Relaxed structures from a DFT study of these cases:
- a 2-atom Al cluster on TiN(111), with a full layer of O in the places of the next N
- a single Al adatom on TiN(111), with a full layer of O in the places of the next N
- a 3-atom Al cluster on TiN(111), with a full layer of O in the places of the next N
- a 4-atom Al cluster on TiN(111), with a full layer of O in the places of the next N
- a 5-atom Al cluster on TiN(111), with a full layer of O in the places of the next N
- a 6-atom Al cluster on TiN(111), with a full layer of O in the places of the next N

They can include metastable forms and reference structures, such as a clean host or a free molecule. Learned potentials proposed many of the starting structures, and made any amorphous part.

A slab (Al5N36O24Ti48), relaxed in PBEsol with the first 48 atoms held:
113
Lattice="10.3475 0 0 -5.1737 8.9612 0 0 0 27.7" pbc="T T F"
O 1.725 0 2
O 6.898 0 2
O -0.862 1.494 2
O 4.311 1.494 2
O 1.725 2.987 2
O 6.898 2.987 2
O -0.862 4.481 2
O 4.311 4.481 2
O -3.449 5.974 2
O 1.725 5.974 2
O -0.862 7.468 2
O 4.311 7.468 2
Ti 3.449 0 2.95
Ti 8.623 0 2.95
Ti 0.862 1.494 2.95
Ti 6.036 1.494 2.95
Ti -1.725 2.987 2.95
Ti 3.449 2.987 2.95
Ti 0.862 4.481 2.95
Ti 6.036 4.481 2.95
Ti -1.725 5.974 2.95
Ti 3.449 5.974 2.95
Ti -4.312 7.468 2.95
Ti 0.862 7.468 2.95
N 0 0 4.17
N 5.174 0 4.17
N 2.587 1.494 4.17
N 7.761 1.494 4.17
N 0 2.987 4.17
N 5.174 2.987 4.17
N -2.587 4.481 4.17
N 2.587 4.481 4.17
N 0 5.974 4.17
N 5.174 5.974 4.17
N -2.587 7.468 4.17
N 2.587 7.468 4.17
Ti 1.725 0 5.389
Ti 6.898 0 5.389
Ti -0.862 1.494 5.389
Ti 4.311 1.494 5.389
Ti 1.725 2.987 5.389
Ti 6.898 2.987 5.389
Ti -0.862 4.481 5.389
Ti 4.311 4.481 5.389
Ti -3.449 5.974 5.389
Ti 1.725 5.974 5.389
Ti -0.862 7.468 5.389
Ti 4.311 7.468 5.389
N 3.454 0.007 6.618
N 0.866 1.489 6.602
N 6.027 1.494 6.61
N 3.444 2.986 6.611
N 8.617 2.982 6.599
N 0.868 4.479 6.603
N 6.028 4.475 6.598
N -1.719 5.981 6.603
N 3.451 5.977 6.614
N -4.31 7.47 6.605
N 0.861 7.476 6.607
N 3.454 8.954 6.609
Ti 0.006 0 7.838
Ti 7.748 1.46 7.827
Ti 0.008 2.98 7.818
Ti -2.598 4.505 7.799
Ti 2.583 4.488 7.834
Ti 0.02 5.976 7.823
Ti 5.201 5.966 7.827
Ti -2.587 7.466 7.835
Ti 2.571 7.477 7.846
Ti 5.188 0.004 7.852
Ti 2.564 1.498 7.861
Ti 5.159 2.99 7.86
N 1.715 0.019 9.04
N -0.833 1.465 9.006
N 6.844 2.987 9.016
N -0.847 4.492 8.978
N 4.317 4.458 9.039
N 1.707 5.967 9.027
N 6.888 5.96 9.031
N -0.844 7.46 9.049
N 4.325 7.488 9.04
N 6.893 0.018 9.063
N 4.325 1.511 9.065
N 1.717 2.978 9.076
Ti 8.6 2.968 9.976
Ti -1.762 5.932 10.139
Ti 3.452 5.945 10.08
Ti 3.418 0.064 10.169
Ti 8.598 0.081 10.217
Ti 0.852 4.464 10.183
Ti -4.239 7.478 10.185
Ti 0.917 7.48 10.176
Ti 0.864 1.488 10.273
Ti 6.05 1.514 10.292
Ti 3.472 2.959 10.29
Ti 6.018 4.484 10.257
O 2.571 1.489 11.258
O -0.132 3.017 11.318
O 5.176 3.008 11.264
O -2.51 4.386 11.31
O 5.146 6.058 11.332
O 7.893 1.717 11.441
O 2.587 4.57 11.412
O -0.067 6.006 11.422
O 2.68 7.436 11.368
O -2.455 7.469 11.379
O -0.091 8.813 11.435
O 5.064 8.739 11.473
Al 4.275 7.306 12.388
Al -1.622 3.199 12.468
Al -0.967 7.553 12.451
Al 2.454 5.476 12.996
Al -0.154 5.31 13.333

A slab (Al5N36O24Ti48, net moment 0.9 μB), relaxed in RPBE with the first 48 atoms held:
113
Lattice="10.3475 0 0 -5.1737 8.9612 0 0 0 27.7" pbc="T T F"
O 1.725 0 2
O 6.898 0 2
O -0.862 1.494 2
O 4.311 1.494 2
O 1.725 2.987 2
O 6.898 2.987 2
O -0.862 4.481 2
O 4.311 4.481 2
O -3.449 5.974 2
O 1.725 5.974 2
O -0.862 7.468 2
O 4.311 7.468 2
Ti 3.449 0 2.95
Ti 8.623 0 2.95
Ti 0.862 1.494 2.95
Ti 6.036 1.494 2.95
Ti -1.725 2.987 2.95
Ti 3.449 2.987 2.95
Ti 0.862 4.481 2.95
Ti 6.036 4.481 2.95
Ti -1.725 5.974 2.95
Ti 3.449 5.974 2.95
Ti -4.312 7.468 2.95
Ti 0.862 7.468 2.95
N 0 0 4.17
N 5.174 0 4.17
N 2.587 1.494 4.17
N 7.761 1.494 4.17
N 0 2.987 4.17
N 5.174 2.987 4.17
N -2.587 4.481 4.17
N 2.587 4.481 4.17
N 0 5.974 4.17
N 5.174 5.974 4.17
N -2.587 7.468 4.17
N 2.587 7.468 4.17
Ti 1.725 0 5.389
Ti 6.898 0 5.389
Ti -0.862 1.494 5.389
Ti 4.311 1.494 5.389
Ti 1.725 2.987 5.389
Ti 6.898 2.987 5.389
Ti -0.862 4.481 5.389
Ti 4.311 4.481 5.389
Ti -3.449 5.974 5.389
Ti 1.725 5.974 5.389
Ti -0.862 7.468 5.389
Ti 4.311 7.468 5.389
N 8.611 0.003 6.647
N 0.863 1.495 6.643
N 3.455 2.987 6.649
N 0.858 4.486 6.648
N 3.442 5.971 6.65
N -4.306 7.464 6.64
N 6.035 1.496 6.652
N -1.728 2.992 6.655
N 6.036 4.476 6.652
N -1.719 5.972 6.654
N 0.859 7.467 6.656
N -1.714 8.959 6.653
Ti 5.195 0.008 7.947
Ti 2.583 1.495 7.888
Ti 7.754 1.5 7.907
Ti 0.01 2.985 7.889
Ti 5.18 2.986 7.918
Ti 2.572 4.46 7.914
Ti 7.748 4.493 7.935
Ti 0.007 5.975 7.939
Ti 5.173 5.982 7.882
Ti -2.59 7.468 7.881
Ti 2.59 7.469 7.893
Ti 5.163 8.95 7.868
N 4.344 1.49 9.145
N 9.476 1.498 9.115
N 1.716 3.007 9.125
N 4.31 4.46 9.135
N -3.437 5.975 9.142
N 4.307 7.467 9.099
N -3.44 8.952 9.108
N 6.893 0.006 9.174
N 6.879 2.988 9.166
N -0.856 4.503 9.167
N 1.698 5.966 9.159
N -0.845 7.454 9.168
Ti 0.883 1.522 10.221
Ti 3.425 5.968 10.239
Ti 6.035 7.44 10.237
Ti 3.423 2.92 10.298
Ti -1.759 3.054 10.32
Ti 3.429 8.939 10.272
Ti -1.648 8.96 10.322
Ti 6.05 1.495 10.424
Ti 0.844 4.476 10.414
Ti 6.058 4.491 10.362
Ti -1.708 5.98 10.432
Ti 0.86 7.465 10.436
O 5.184 0.007 11.422
O 7.744 4.498 11.408
O 0.008 5.966 11.43
O 0.052 0.066 11.512
O 2.663 4.429 11.501
O 2.502 1.345 11.556
O 7.936 1.49 11.571
O -0.082 2.841 11.56
O 5.038 3.151 11.619
O 5.078 6.048 11.563
O 2.77 7.42 11.599
O -2.687 7.611 11.558
Al -0.9 1.56 12.676
Al -3.409 8.946 12.655
Al 4.056 4.296 12.778
Al 4.064 7.015 12.944
Al 5.119 8.903 14.541

A slab (Al5N36O24Ti48, net moment 0.8 μB), relaxed in PBEsol with the first 48 atoms held:
113
Lattice="10.3475 0 0 -5.1737 8.9612 0 0 0 27.7" pbc="T T F"
O 1.725 0 2
O 6.898 0 2
O -0.862 1.494 2
O 4.311 1.494 2
O 1.725 2.987 2
O 6.898 2.987 2
O -0.862 4.481 2
O 4.311 4.481 2
O -3.449 5.974 2
O 1.725 5.974 2
O -0.862 7.468 2
O 4.311 7.468 2
Ti 3.449 0 2.95
Ti 8.623 0 2.95
Ti 0.862 1.494 2.95
Ti 6.036 1.494 2.95
Ti -1.725 2.987 2.95
Ti 3.449 2.987 2.95
Ti 0.862 4.481 2.95
Ti 6.036 4.481 2.95
Ti -1.725 5.974 2.95
Ti 3.449 5.974 2.95
Ti -4.312 7.468 2.95
Ti 0.862 7.468 2.95
N 0 0 4.17
N 5.174 0 4.17
N 2.587 1.494 4.17
N 7.761 1.494 4.17
N 0 2.987 4.17
N 5.174 2.987 4.17
N -2.587 4.481 4.17
N 2.587 4.481 4.17
N 0 5.974 4.17
N 5.174 5.974 4.17
N -2.587 7.468 4.17
N 2.587 7.468 4.17
Ti 1.725 0 5.389
Ti 6.898 0 5.389
Ti -0.862 1.494 5.389
Ti 4.311 1.494 5.389
Ti 1.725 2.987 5.389
Ti 6.898 2.987 5.389
Ti -0.862 4.481 5.389
Ti 4.311 4.481 5.389
Ti -3.449 5.974 5.389
Ti 1.725 5.974 5.389
Ti -0.862 7.468 5.389
Ti 4.311 7.468 5.389
N 8.61 0.004 6.602
N 0.862 1.495 6.597
N 6.035 1.496 6.608
N -1.728 2.991 6.611
N 3.457 2.988 6.603
N 0.857 4.487 6.602
N 6.036 4.474 6.607
N -1.718 5.972 6.608
N 3.441 5.97 6.605
N -4.305 7.464 6.593
N 0.858 7.467 6.611
N -1.713 8.959 6.608
Ti 2.584 1.497 7.813
Ti 7.752 1.498 7.835
Ti 0.011 2.987 7.815
Ti 5.18 2.985 7.846
Ti 2.569 4.458 7.838
Ti 5.176 5.982 7.806
Ti -2.591 7.465 7.807
Ti 2.588 7.47 7.819
Ti 5.163 8.949 7.788
Ti 5.198 0.009 7.873
Ti 7.747 4.494 7.86
Ti 0.007 5.974 7.864
N 4.346 1.49 9.039
N 9.476 1.497 9.006
N 1.715 3.009 9.018
N 4.309 4.458 9.027
N -3.435 5.975 9.035
N 4.308 7.468 8.989
N -3.44 8.952 8.999
N 6.892 0.006 9.069
N 6.879 2.988 9.061
N -0.856 4.503 9.06
N 1.696 5.965 9.05
N -0.844 7.454 9.06
Ti 0.884 1.522 10.079
Ti 3.424 5.966 10.094
Ti 6.032 7.439 10.098
Ti 3.432 8.935 10.134
Ti 3.414 2.911 10.162
Ti -1.762 3.06 10.185
Ti 6.062 4.496 10.224
Ti -1.641 8.96 10.186
Ti 6.051 1.495 10.289
Ti 0.844 4.474 10.278
Ti -1.71 5.983 10.295
Ti 0.864 7.464 10.299
O 7.746 4.499 11.245
O 5.183 0.005 11.258
O 0.053 0.065 11.339
O 2.665 4.432 11.329
O 0.008 5.965 11.258
O 2.498 1.342 11.381
O 7.944 1.488 11.395
O -0.082 2.834 11.384
O 5.033 3.158 11.441
O 5.079 6.047 11.382
O 2.776 7.416 11.422
O -2.689 7.615 11.38
Al -3.417 8.947 12.447
Al -0.891 1.549 12.467
Al 4.061 4.312 12.563
Al 4.07 7.002 12.736
Al 5.115 8.886 14.281

A slab (Al6N36O24Ti48), relaxed in r2SCAN+rVV10 with the first 48 atoms held:
114
Lattice="10.3475 0 0 -5.1737 8.9612 0 0 0 27.7" pbc="T T F"
O 1.725 0 2
O 6.898 0 2
O -0.862 1.494 2
O 4.311 1.494 2
O 1.725 2.987 2
O 6.898 2.987 2
O -0.862 4.481 2
O 4.311 4.481 2
O -3.449 5.974 2
O 1.725 5.974 2
O -0.862 7.468 2
O 4.311 7.468 2
Ti 3.449 0 2.95
Ti 8.623 0 2.95
Ti 0.862 1.494 2.95
Ti 6.036 1.494 2.95
Ti -1.725 2.987 2.95
Ti 3.449 2.987 2.95
Ti 0.862 4.481 2.95
Ti 6.036 4.481 2.95
Ti -1.725 5.974 2.95
Ti 3.449 5.974 2.95
Ti -4.312 7.468 2.95
Ti 0.862 7.468 2.95
N 0 0 4.17
N 5.174 0 4.17
N 2.587 1.494 4.17
N 7.761 1.494 4.17
N 0 2.987 4.17
N 5.174 2.987 4.17
N -2.587 4.481 4.17
N 2.587 4.481 4.17
N 0 5.974 4.17
N 5.174 5.974 4.17
N -2.587 7.468 4.17
N 2.587 7.468 4.17
Ti 1.725 0 5.389
Ti 6.898 0 5.389
Ti -0.862 1.494 5.389
Ti 4.311 1.494 5.389
Ti 1.725 2.987 5.389
Ti 6.898 2.987 5.389
Ti -0.862 4.481 5.389
Ti 4.311 4.481 5.389
Ti -3.449 5.974 5.389
Ti 1.725 5.974 5.389
Ti -0.862 7.468 5.389
Ti 4.311 7.468 5.389
N 3.445 0.003 6.617
N 0.869 1.492 6.619
N 6.031 1.494 6.627
N -1.727 2.994 6.613
N 3.452 2.99 6.626
N 0.874 4.481 6.625
N 6.024 4.481 6.629
N -1.727 5.968 6.614
N 3.452 5.972 6.626
N 0.869 7.469 6.619
N 6.031 7.468 6.627
N 3.445 8.959 6.618
Ti 7.777 1.504 7.843
Ti -0.01 2.982 7.833
Ti 7.739 4.482 7.848
Ti -0.009 5.979 7.835
Ti -2.571 7.457 7.841
Ti 10.328 0.013 7.871
Ti 2.603 1.495 7.87
Ti 5.17 2.984 7.875
Ti 2.613 4.481 7.912
Ti 5.171 5.977 7.875
Ti 2.603 7.467 7.869
Ti -0.02 8.95 7.871
N 9.479 1.494 9.037
N -0.869 7.468 9.038
N 1.732 0.028 9.067
N 4.277 1.495 9.089
N 1.768 2.989 9.062
N 6.89 2.998 9.06
N -0.864 4.481 9.058
N 4.318 4.481 9.142
N 1.769 5.974 9.061
N 6.891 5.964 9.059
N 4.277 7.469 9.089
N 1.732 8.934 9.067
Ti 6.006 1.476 10.126
Ti 6.007 7.486 10.125
Ti 0.821 1.591 10.186
Ti 8.621 2.946 10.174
Ti 0.962 4.482 10.189
Ti -1.728 6.016 10.174
Ti 0.823 7.371 10.186
Ti 8.648 0.033 10.253
Ti 6.035 4.482 10.265
Ti -1.699 8.93 10.254
Ti 3.471 2.985 10.357
Ti 3.468 5.978 10.355
O 2.588 4.482 11.315
O 0.079 0.079 11.376
O -0.044 3.117 11.428
O -2.443 4.481 11.445
O -0.044 5.845 11.429
O 0.078 8.884 11.376
O 2.455 1.339 11.497
O 7.638 1.525 11.462
O 5.323 2.882 11.5
O 5.324 6.08 11.5
O -2.708 7.436 11.46
O 2.454 7.624 11.496
Al -0.687 4.481 12.439
Al 1.467 0.235 12.568
Al 1.467 8.73 12.567
Al 6.53 2.333 12.798
Al -3.817 6.631 12.797
Al 7.537 4.482 13.681

A slab (Al6N36O24Ti48), relaxed in r2SCAN+rVV10 with the first 48 atoms held:
114
Lattice="10.3475 0 0 -5.1737 8.9612 0 0 0 27.7" pbc="T T F"
O 1.725 0 2
O 6.898 0 2
O -0.862 1.494 2
O 4.311 1.494 2
O 1.725 2.987 2
O 6.898 2.987 2
O -0.862 4.481 2
O 4.311 4.481 2
O -3.449 5.974 2
O 1.725 5.974 2
O -0.862 7.468 2
O 4.311 7.468 2
Ti 3.449 0 2.95
Ti 8.623 0 2.95
Ti 0.862 1.494 2.95
Ti 6.036 1.494 2.95
Ti -1.725 2.987 2.95
Ti 3.449 2.987 2.95
Ti 0.862 4.481 2.95
Ti 6.036 4.481 2.95
Ti -1.725 5.974 2.95
Ti 3.449 5.974 2.95
Ti -4.312 7.468 2.95
Ti 0.862 7.468 2.95
N 0 0 4.17
N 5.174 0 4.17
N 2.587 1.494 4.17
N 7.761 1.494 4.17
N 0 2.987 4.17
N 5.174 2.987 4.17
N -2.587 4.481 4.17
N 2.587 4.481 4.17
N 0 5.974 4.17
N 5.174 5.974 4.17
N -2.587 7.468 4.17
N 2.587 7.468 4.17
Ti 1.725 0 5.389
Ti 6.898 0 5.389
Ti -0.862 1.494 5.389
Ti 4.311 1.494 5.389
Ti 1.725 2.987 5.389
Ti 6.898 2.987 5.389
Ti -0.862 4.481 5.389
Ti 4.311 4.481 5.389
Ti -3.449 5.974 5.389
Ti 1.725 5.974 5.389
Ti -0.862 7.468 5.389
Ti 4.311 7.468 5.389
N 3.446 0.003 6.623
N 8.617 0.003 6.616
N 0.861 1.493 6.622
N 6.034 1.492 6.627
N 3.454 2.984 6.616
N 8.621 2.986 6.625
N 0.869 4.482 6.622
N 6.036 4.478 6.625
N -1.726 5.972 6.614
N 3.45 5.973 6.622
N -4.314 7.474 6.622
N 0.866 7.467 6.623
Ti -0.014 5.975 7.835
Ti -2.579 7.456 7.836
Ti 10.32 0.013 7.88
Ti 2.587 1.504 7.865
Ti 7.77 1.491 7.864
Ti -0.002 2.993 7.853
Ti 5.167 2.994 7.864
Ti -2.584 4.484 7.862
Ti 2.612 4.463 7.88
Ti 5.18 5.975 7.853
Ti 2.595 7.473 7.865
Ti -0.009 8.945 7.884
N 1.723 0.029 9.061
N 4.274 1.495 9.078
N 9.457 1.484 9.089
N 1.767 2.985 9.053
N 6.898 2.986 9.073
N -0.874 4.491 9.061
N 4.317 4.452 9.089
N -3.434 5.969 9.061
N 1.75 5.987 9.061
N -0.865 7.463 9.066
N 4.288 7.504 9.053
N 1.744 8.93 9.077
Ti 5.991 1.416 10.147
Ti 0.887 4.46 10.119
Ti 6.006 7.48 10.118
Ti 0.829 1.593 10.195
Ti -1.707 2.986 10.224
Ti 6.026 4.496 10.224
Ti -1.714 5.993 10.217
Ti 3.553 5.995 10.196
Ti 3.455 2.963 10.324
Ti 0.835 7.488 10.266
Ti -1.694 8.946 10.267
Ti 3.424 8.955 10.324
O -0.006 8.952 11.304
O 0.082 0.064 11.372
O 7.637 1.549 11.449
O 5.283 2.908 11.448
O -2.587 4.481 11.413
O 2.601 4.584 11.372
O 2.45 1.343 11.504
O 0.019 3.147 11.478
O 0.066 5.849 11.471
O 5.303 6.071 11.478
O 2.524 7.274 11.503
O -2.727 7.46 11.469
Al 1.477 0.201 12.555
Al 6.575 2.429 12.617
Al 2.014 5.862 12.551
Al -0.115 4.453 12.794
Al 6.504 6.61 12.792
Al -2.572 4.507 13.385

A slab (Al6N36O24Ti48, net moment 1 μB), relaxed in r2SCAN+rVV10 with the first 48 atoms held:
114
Lattice="10.3475 0 0 -5.1737 8.9612 0 0 0 27.7" pbc="T T F"
O 1.725 0 2
O 6.898 0 2
O -0.862 1.494 2
O 4.311 1.494 2
O 1.725 2.987 2
O 6.898 2.987 2
O -0.862 4.481 2
O 4.311 4.481 2
O -3.449 5.974 2
O 1.725 5.974 2
O -0.862 7.468 2
O 4.311 7.468 2
Ti 3.449 0 2.95
Ti 8.623 0 2.95
Ti 0.862 1.494 2.95
Ti 6.036 1.494 2.95
Ti -1.725 2.987 2.95
Ti 3.449 2.987 2.95
Ti 0.862 4.481 2.95
Ti 6.036 4.481 2.95
Ti -1.725 5.974 2.95
Ti 3.449 5.974 2.95
Ti -4.312 7.468 2.95
Ti 0.862 7.468 2.95
N 0 0 4.17
N 5.174 0 4.17
N 2.587 1.494 4.17
N 7.761 1.494 4.17
N 0 2.987 4.17
N 5.174 2.987 4.17
N -2.587 4.481 4.17
N 2.587 4.481 4.17
N 0 5.974 4.17
N 5.174 5.974 4.17
N -2.587 7.468 4.17
N 2.587 7.468 4.17
Ti 1.725 0 5.389
Ti 6.898 0 5.389
Ti -0.862 1.494 5.389
Ti 4.311 1.494 5.389
Ti 1.725 2.987 5.389
Ti 6.898 2.987 5.389
Ti -0.862 4.481 5.389
Ti 4.311 4.481 5.389
Ti -3.449 5.974 5.389
Ti 1.725 5.974 5.389
Ti -0.862 7.468 5.389
Ti 4.311 7.468 5.389
N 3.45 0.006 6.619
N 8.62 0.01 6.61
N 0.864 1.502 6.624
N 6.033 1.493 6.624
N -1.725 2.99 6.62
N 3.449 2.984 6.621
N 0.859 4.481 6.624
N 6.037 4.473 6.624
N -1.724 5.969 6.619
N 3.446 5.965 6.61
N -4.298 7.468 6.615
N 0.864 7.468 6.622
Ti 5.167 5.988 7.826
Ti 2.617 7.468 7.837
Ti 5.167 8.947 7.825
Ti 2.591 1.493 7.862
Ti 7.755 1.506 7.852
Ti -0.01 2.998 7.896
Ti 5.164 2.977 7.896
Ti -2.583 4.481 7.862
Ti 2.582 4.468 7.852
Ti -0.01 5.99 7.857
Ti -2.542 7.468 7.857
Ti -0.01 8.946 7.856
N 4.303 7.468 9.015
N 1.751 0.01 9.06
N 6.915 0.005 9.059
N 4.286 1.497 9.095
N 9.468 1.512 9.072
N 1.746 2.992 9.082
N 6.92 2.983 9.082
N -0.887 4.477 9.095
N 4.294 4.462 9.072
N -3.422 5.965 9.06
N 1.741 5.97 9.059
N -0.879 7.468 9.074
Ti 0.828 7.468 10.149
Ti 5.999 7.468 10.098
Ti 8.701 0 10.192
Ti 5.997 1.543 10.232
Ti 0.83 1.555 10.221
Ti 0.823 4.432 10.232
Ti 6.003 4.419 10.22
Ti 3.527 5.975 10.192
Ti 3.513 0.014 10.267
Ti 3.43 2.988 10.344
Ti 8.603 2.988 10.344
Ti -1.661 5.96 10.267
O -0.007 2.985 11.292
O 5.166 2.989 11.292
O 5.268 5.985 11.346
O -5.079 8.95 11.346
O 7.694 1.342 11.433
O 2.52 4.633 11.433
O 2.522 7.468 11.424
O 2.451 1.269 11.511
O 7.625 4.705 11.511
O 0.21 5.981 11.477
O -2.767 7.468 11.525
O 0.21 8.955 11.477
Al 6.929 0.069 12.512
Al 1.756 5.905 12.512
Al 6.708 5.978 12.523
Al -3.639 8.957 12.523
Al 3.167 7.468 14.033
Al 5.779 7.468 14.463

A slab (Al6N36O24Ti48), relaxed in RPBE with the first 48 atoms held:
114
Lattice="10.3475 0 0 -5.1737 8.9612 0 0 0 27.7" pbc="T T F"
O 1.725 0 2
O 6.898 0 2
O -0.862 1.494 2
O 4.311 1.494 2
O 1.725 2.987 2
O 6.898 2.987 2
O -0.862 4.481 2
O 4.311 4.481 2
O -3.449 5.974 2
O 1.725 5.974 2
O -0.862 7.468 2
O 4.311 7.468 2
Ti 3.449 0 2.95
Ti 8.623 0 2.95
Ti 0.862 1.494 2.95
Ti 6.036 1.494 2.95
Ti -1.725 2.987 2.95
Ti 3.449 2.987 2.95
Ti 0.862 4.481 2.95
Ti 6.036 4.481 2.95
Ti -1.725 5.974 2.95
Ti 3.449 5.974 2.95
Ti -4.312 7.468 2.95
Ti 0.862 7.468 2.95
N 0 0 4.17
N 5.174 0 4.17
N 2.587 1.494 4.17
N 7.761 1.494 4.17
N 0 2.987 4.17
N 5.174 2.987 4.17
N -2.587 4.481 4.17
N 2.587 4.481 4.17
N 0 5.974 4.17
N 5.174 5.974 4.17
N -2.587 7.468 4.17
N 2.587 7.468 4.17
Ti 1.725 0 5.389
Ti 6.898 0 5.389
Ti -0.862 1.494 5.389
Ti 4.311 1.494 5.389
Ti 1.725 2.987 5.389
Ti 6.898 2.987 5.389
Ti -0.862 4.481 5.389
Ti 4.311 4.481 5.389
Ti -3.449 5.974 5.389
Ti 1.725 5.974 5.389
Ti -0.862 7.468 5.389
Ti 4.311 7.468 5.389
N -1.726 2.99 6.647
N -1.726 5.972 6.647
N 3.447 0.003 6.651
N 0.868 1.493 6.652
N 6.031 1.494 6.658
N 3.45 2.989 6.658
N 0.873 4.481 6.656
N 6.023 4.481 6.66
N 3.45 5.973 6.658
N 0.868 7.469 6.652
N 6.031 7.467 6.658
N 3.446 8.958 6.651
Ti 10.335 0.009 7.922
Ti 2.599 1.496 7.923
Ti 7.77 1.498 7.896
Ti -0.009 2.986 7.889
Ti 5.169 2.985 7.926
Ti 7.744 4.481 7.897
Ti -0.009 5.976 7.889
Ti 5.169 5.977 7.925
Ti -2.578 7.463 7.897
Ti 2.599 7.465 7.923
Ti -0.013 8.952 7.922
Ti 2.605 4.481 7.957
N 1.73 0.025 9.143
N 9.479 1.493 9.119
N 1.763 2.99 9.143
N 6.889 2.995 9.128
N -0.86 4.481 9.126
N 1.763 5.972 9.143
N 6.889 5.967 9.128
N -0.869 7.469 9.119
N 1.73 8.936 9.143
N 4.282 1.492 9.166
N 4.316 4.481 9.21
N 4.282 7.47 9.165
Ti 6.013 1.478 10.237
Ti 6.012 7.484 10.237
Ti 8.638 0.021 10.345
Ti 0.837 1.562 10.284
Ti 8.621 2.964 10.261
Ti 0.942 4.481 10.295
Ti -1.726 5.997 10.261
Ti 0.836 7.399 10.284
Ti -1.71 8.94 10.345
Ti 3.464 2.997 10.44
Ti 6.041 4.481 10.35
Ti 3.465 5.965 10.44
O 2.593 4.481 11.441
O 0.067 0.07 11.511
O 0.067 8.891 11.511
O 2.462 1.343 11.631
O 7.653 1.54 11.595
O 5.32 2.909 11.63
O -0.058 3.112 11.565
O -2.464 4.481 11.564
O -0.058 5.849 11.566
O 5.32 6.052 11.63
O -2.694 7.422 11.595
O 2.463 7.619 11.631
Al -0.754 4.481 12.585
Al 1.468 0.228 12.739
Al 1.469 8.735 12.739
Al 6.552 2.388 12.942
Al -3.795 6.574 12.942
Al 7.559 4.481 14.077

A slab (Al6N36O24Ti48), relaxed in PBEsol with the first 48 atoms held:
114
Lattice="10.3475 0 0 -5.1737 8.9612 0 0 0 27.7" pbc="T T F"
O 1.725 0 2
O 6.898 0 2
O -0.862 1.494 2
O 4.311 1.494 2
O 1.725 2.987 2
O 6.898 2.987 2
O -0.862 4.481 2
O 4.311 4.481 2
O -3.449 5.974 2
O 1.725 5.974 2
O -0.862 7.468 2
O 4.311 7.468 2
Ti 3.449 0 2.95
Ti 8.623 0 2.95
Ti 0.862 1.494 2.95
Ti 6.036 1.494 2.95
Ti -1.725 2.987 2.95
Ti 3.449 2.987 2.95
Ti 0.862 4.481 2.95
Ti 6.036 4.481 2.95
Ti -1.725 5.974 2.95
Ti 3.449 5.974 2.95
Ti -4.312 7.468 2.95
Ti 0.862 7.468 2.95
N 0 0 4.17
N 5.174 0 4.17
N 2.587 1.494 4.17
N 7.761 1.494 4.17
N 0 2.987 4.17
N 5.174 2.987 4.17
N -2.587 4.481 4.17
N 2.587 4.481 4.17
N 0 5.974 4.17
N 5.174 5.974 4.17
N -2.587 7.468 4.17
N 2.587 7.468 4.17
Ti 1.725 0 5.389
Ti 6.898 0 5.389
Ti -0.862 1.494 5.389
Ti 4.311 1.494 5.389
Ti 1.725 2.987 5.389
Ti 6.898 2.987 5.389
Ti -0.862 4.481 5.389
Ti 4.311 4.481 5.389
Ti -3.449 5.974 5.389
Ti 1.725 5.974 5.389
Ti -0.862 7.468 5.389
Ti 4.311 7.468 5.389
N 3.444 0.003 6.605
N 0.869 1.493 6.606
N 6.031 1.494 6.613
N -1.726 2.992 6.602
N 3.453 2.989 6.612
N 0.874 4.481 6.611
N 6.023 4.481 6.617
N -1.726 5.969 6.602
N 3.453 5.973 6.612
N 0.869 7.468 6.606
N 6.031 7.467 6.613
N 3.444 8.959 6.605
Ti 10.33 0.013 7.844
Ti 2.601 1.495 7.849
Ti 7.773 1.5 7.823
Ti -0.009 2.985 7.815
Ti 7.743 4.481 7.825
Ti -0.008 5.976 7.816
Ti -2.575 7.461 7.822
Ti 2.601 7.466 7.849
Ti -0.018 8.948 7.844
Ti 5.167 2.986 7.853
Ti 2.616 4.481 7.878
Ti 5.168 5.976 7.853
N 1.73 0.029 9.035
N 9.477 1.495 9.008
N 1.769 2.99 9.031
N 6.89 2.997 9.025
N -0.865 4.481 9.027
N 1.769 5.972 9.03
N 6.89 5.965 9.025
N -0.871 7.467 9.008
N 1.73 8.933 9.035
N 4.279 1.491 9.054
N 4.317 4.481 9.108
N 4.279 7.471 9.054
Ti 6.007 1.474 10.089
Ti 0.823 1.579 10.145
Ti 8.621 2.954 10.131
Ti 0.96 4.481 10.147
Ti -1.727 6.007 10.132
Ti 0.824 7.382 10.146
Ti 6.008 7.487 10.089
Ti 8.648 0.028 10.206
Ti 6.042 4.481 10.216
Ti -1.7 8.933 10.206
Ti 3.466 2.992 10.301
Ti 3.464 5.97 10.301
O 0.07 0.072 11.337
O 2.588 4.481 11.273
O 0.07 8.889 11.337
O 2.463 1.346 11.442
O 7.651 1.525 11.412
O 5.315 2.894 11.446
O -0.041 3.108 11.382
O -2.453 4.481 11.414
O -0.041 5.854 11.382
O 5.316 6.068 11.446
O -2.695 7.435 11.412
O 2.463 7.616 11.442
Al -0.685 4.481 12.396
Al 1.48 0.225 12.521
Al 1.481 8.739 12.52
Al 6.53 2.343 12.744
Al -3.817 6.62 12.744
Al 7.538 4.481 13.651
